Relaxed structures from a DFT study of these cases:
- interstitial Cl in Al3Y (P63/mmc)
- off-center Cl on Y's site in Al3Y (P63/mmc)
- Cl on Al's site in Al3Y (P63/mmc)

They can include metastable forms and reference structures, such as a clean host or a free molecule. Learned potentials proposed many of the starting structures, and made any amorphous part.

A periodic cell (Al215ClY72), relaxed in r2SCAN:
288
Lattice="0 0 18.274 18.8951 0 0 -9.4475 16.3636 0" pbc="T T T"
Al 1.376 0.682 1.062
Al 17.519 0.682 1.062
Al 4.925 0.793 1.15
Al 7.667 0.798 1.143
Al 11.228 0.797 1.143
Al 13.97 0.793 1.15
Y 6.295 3.638 1.141
Y 12.601 3.638 1.141
Y 0 3.657 1.128
Al 9.448 3.869 1.141
Al 8.078 6.244 1.139
Al 10.817 6.244 1.139
Al -1.783 6.279 1.129
Al 1.783 6.279 1.129
Al 4.525 6.26 1.147
Al 14.37 6.26 1.147
Y -3.148 9.111 1.132
Y 3.148 9.111 1.132
Y 9.448 9.088 1.14
Al 0 9.335 1.139
Al 6.297 9.321 1.139
Al 12.598 9.321 1.139
Al -4.93 11.697 1.141
Al -1.37 11.71 1.141
Al 1.37 11.71 1.141
Al 4.93 11.697 1.141
Al 7.668 11.693 1.133
Al 11.227 11.693 1.133
Y -6.277 14.527 1.136
Y 6.277 14.527 1.136
Y 0 14.552 1.14
Al 9.448 14.714 1.148
Al -3.145 14.784 1.143
Al 3.145 14.784 1.143
Al 3.143 3.885 1.154
Al 15.752 3.885 1.154
Al 6.298 1.59 3.426
Al 12.597 1.59 3.426
Y 3.092 1.807 3.426
Y 9.448 1.821 3.426
Y 15.803 1.807 3.426
Cl 0 2.225 3.426
Al 4.549 4.682 3.426
Al 8.075 4.661 3.426
Al 10.82 4.661 3.426
Al 14.346 4.682 3.426
Al -1.858 4.79 3.426
Al 1.858 4.79 3.426
Al 9.448 7.036 3.426
Al -3.184 7.097 3.426
Al 3.184 7.097 3.426
Y 0 7.286 3.426
Y 6.318 7.281 3.426
Y 12.577 7.281 3.426
Al -4.927 10.114 3.426
Al -1.374 10.124 3.426
Al 1.374 10.124 3.426
Al 4.927 10.114 3.426
Al 7.667 10.116 3.426
Al 11.228 10.116 3.426
Al -6.303 12.495 3.426
Al 0 12.5 3.426
Al 6.303 12.495 3.426
Y -3.152 12.728 3.426
Y 3.152 12.728 3.426
Y 9.448 12.703 3.426
Al -8.052 15.501 3.426
Al 8.052 15.501 3.426
Al -4.525 15.578 3.426
Al -1.776 15.578 3.426
Al 1.776 15.578 3.426
Al 4.525 15.578 3.426
Al 4.925 0.793 5.703
Al 7.667 0.798 5.71
Al 11.228 0.797 5.71
Al 13.97 0.793 5.703
Y 6.295 3.638 5.712
Y 12.601 3.638 5.712
Y 0 3.657 5.725
Al 3.143 3.885 5.698
Al 9.448 3.869 5.711
Al 15.752 3.885 5.698
Al 8.078 6.244 5.713
Al 10.817 6.244 5.713
Al -1.783 6.279 5.724
Al 1.783 6.279 5.724
Al 4.525 6.26 5.706
Al 14.37 6.26 5.706
Y -3.148 9.111 5.72
Y 3.148 9.111 5.72
Y 9.448 9.088 5.712
Al 0 9.335 5.714
Al 6.297 9.321 5.714
Al 12.598 9.321 5.714
Al -4.93 11.697 5.712
Al -1.37 11.71 5.712
Al 1.37 11.71 5.712
Al 4.93 11.697 5.712
Al 7.668 11.693 5.719
Al 11.227 11.693 5.719
Y -6.277 14.527 5.717
Y 6.277 14.527 5.717
Y 0 14.552 5.712
Al 9.448 14.714 5.705
Al -3.145 14.784 5.71
Al 3.145 14.784 5.71
Al 1.376 0.682 5.791
Al 17.519 0.682 5.791
Al 0 1.545 8.004
Al 6.294 1.586 7.994
Al 12.601 1.586 7.994
Y 3.143 1.819 7.989
Y 9.448 1.818 7.995
Y 15.752 1.819 7.989
Al -1.789 4.678 7.992
Al 1.789 4.678 7.992
Al 4.521 4.669 7.994
Al 8.077 4.661 7.996
Al 10.818 4.661 7.996
Al 14.374 4.669 7.994
Al -3.156 7.05 8
Al 3.156 7.05 8
Al 9.448 7.036 7.996
Y 0 7.284 8.001
Y 6.303 7.27 7.999
Y 12.592 7.27 7.999
Al -4.925 10.115 8.001
Al -1.37 10.127 7.999
Al 1.37 10.127 7.999
Al 4.925 10.115 8.001
Al 7.665 10.107 7.999
Al 11.23 10.107 7.999
Al -6.301 12.489 8.005
Al 0 12.501 7.997
Al 6.301 12.489 8.005
Y -3.152 12.729 7.994
Y 3.152 12.729 7.994
Y 9.448 12.689 8.016
Al -8.068 15.533 8.007
Al 8.068 15.533 8.007
Al -4.521 15.572 8
Al -1.78 15.576 7.996
Al 1.78 15.576 7.996
Al 4.521 15.572 8
Al 1.373 0.787 10.288
Al 4.926 0.793 10.278
Al 7.669 0.796 10.279
Al 11.226 0.796 10.279
Al 13.969 0.793 10.278
Al 17.522 0.787 10.288
Y 0 3.628 10.255
Y 6.295 3.637 10.278
Y 12.6 3.637 10.278
Al 3.147 3.872 10.279
Al 9.448 3.867 10.28
Al 15.748 3.872 10.279
Al -1.776 6.247 10.282
Al 1.776 6.247 10.282
Al 4.52 6.246 10.282
Al 8.077 6.243 10.281
Al 10.818 6.243 10.281
Al 14.376 6.246 10.282
Y -3.143 9.092 10.282
Y 3.143 9.092 10.282
Y 9.448 9.09 10.281
Al 0 9.336 10.282
Al 6.293 9.319 10.284
Al 12.602 9.319 10.284
Al -4.922 11.697 10.282
Al -1.372 11.709 10.28
Al 1.372 11.709 10.28
Al 4.922 11.697 10.282
Al 7.661 11.691 10.287
Al 11.234 11.691 10.287
Y -6.295 14.542 10.292
Y 6.295 14.542 10.292
Y 0 14.553 10.28
Al -3.149 14.782 10.28
Al 3.149 14.782 10.28
Al 9.448 14.782 10.276
Al 0 1.595 12.563
Al 6.298 1.586 12.563
Al 12.597 1.586 12.563
Y 3.149 1.817 12.563
Y 9.448 1.817 12.563
Y 15.746 1.817 12.563
Al -1.767 4.655 12.563
Al 1.767 4.655 12.563
Al 4.516 4.661 12.563
Al 8.077 4.659 12.563
Al 10.818 4.659 12.563
Al 14.38 4.661 12.563
Al -3.145 7.035 12.563
Al 3.145 7.035 12.563
Al 9.448 7.034 12.563
Y 0 7.277 12.563
Y 6.297 7.266 12.563
Y 12.598 7.266 12.563
Al -4.922 10.112 12.563
Al -1.37 10.126 12.563
Al 1.37 10.126 12.563
Al 4.922 10.112 12.563
Al 7.667 10.109 12.563
Al 11.228 10.109 12.563
Al -6.294 12.483 12.563
Al 0 12.5 12.563
Al 6.294 12.483 12.563
Y -3.149 12.731 12.563
Y 3.149 12.731 12.563
Y 9.448 12.728 12.563
Al -8.082 15.581 12.563
Al -4.515 15.576 12.563
Al -1.777 15.576 12.563
Al 1.777 15.576 12.563
Al 4.515 15.576 12.563
Al 8.082 15.581 12.563
Al 1.373 0.787 14.838
Al 4.926 0.793 14.849
Al 7.669 0.796 14.848
Al 11.226 0.796 14.848
Al 13.969 0.793 14.849
Al 17.522 0.787 14.838
Y 6.295 3.637 14.848
Y 12.6 3.637 14.848
Al 3.147 3.872 14.848
Al 9.448 3.867 14.847
Al 15.748 3.872 14.848
Al -1.776 6.247 14.845
Al 1.776 6.247 14.845
Al 4.52 6.246 14.845
Al 8.077 6.243 14.846
Al 10.818 6.243 14.846
Al 14.376 6.246 14.845
Y -3.143 9.092 14.844
Y 3.143 9.092 14.844
Y 9.448 9.09 14.845
Al 0 9.336 14.845
Al 6.293 9.319 14.842
Al 12.602 9.319 14.842
Al -4.922 11.697 14.845
Al -1.372 11.709 14.847
Al 1.372 11.709 14.847
Al 4.922 11.697 14.845
Al 7.661 11.691 14.84
Al 11.234 11.691 14.84
Y -6.295 14.542 14.835
Y 6.295 14.542 14.835
Y 0 14.553 14.846
Al -3.149 14.782 14.847
Al 3.149 14.782 14.847
Y 0 3.628 14.872
Al 9.448 14.782 14.851
Al 0 1.545 17.123
Al 6.294 1.586 17.133
Al 12.601 1.586 17.133
Y 3.143 1.819 17.138
Y 9.448 1.818 17.132
Y 15.752 1.819 17.138
Al -1.789 4.678 17.135
Al 1.789 4.678 17.135
Al 4.521 4.669 17.133
Al 8.077 4.661 17.131
Al 10.818 4.661 17.131
Al 14.374 4.669 17.133
Al -3.156 7.05 17.127
Al 3.156 7.05 17.127
Al 9.448 7.036 17.13
Y 0 7.284 17.126
Y 6.303 7.27 17.127
Y 12.592 7.27 17.127
Al -4.925 10.115 17.126
Al -1.37 10.127 17.127
Al 1.37 10.127 17.127
Al 4.925 10.115 17.126
Al 7.665 10.107 17.128
Al 11.23 10.107 17.128
Al -6.301 12.489 17.122
Al 0 12.501 17.129
Al 6.301 12.489 17.122
Y -3.152 12.729 17.132
Y 3.152 12.729 17.132
Y 9.448 12.689 17.111
Al -8.068 15.533 17.12
Al 8.068 15.533 17.12
Al -4.521 15.572 17.127
Al -1.78 15.576 17.131
Al 1.78 15.576 17.131
Al 4.521 15.572 17.127
